Relaxed crystal structures

Ag6CdF12 (R-3), relaxed in r2SCAN:
{"group": "R-3", "cell": {"a": 10.09, "c": 9.623}, "sites": [["Ag", "18f", 0.0375, 0.2591, 0.6544], ["Cd", "3a", 0, 0, 0], ["F", "18f", 0.0112, 0.1891, 0.8756], ["F", "18f", 0.009, 0.2148, 0.3877]]}

CaAgF5 (P-1), relaxed in HSE06:
{"group": "P-1", "cell": {"a": 5.612, "b": 5.953, "c": 7.977, "alpha": 105.95, "beta": 95.54, "gamma": 110.05}, "sites": [["Ag", "1a", 0, 0, 0], ["Ag", "1g", 0, 0.5, 0.5], ["Ca", "2i", 0.4706, 0.2496, 0.7775], ["F", "2i", 0.1219, 0.906, 0.7642], ["F", "2i", 0.2046, 0.3793, 0.6278], ["F", "2i", 0.2505, 0.8812, 0.1173], ["F", "2i", 0.304, 0.3423, 0.041], ["F", "2i", 0.3076, 0.7214, 0.453]]}
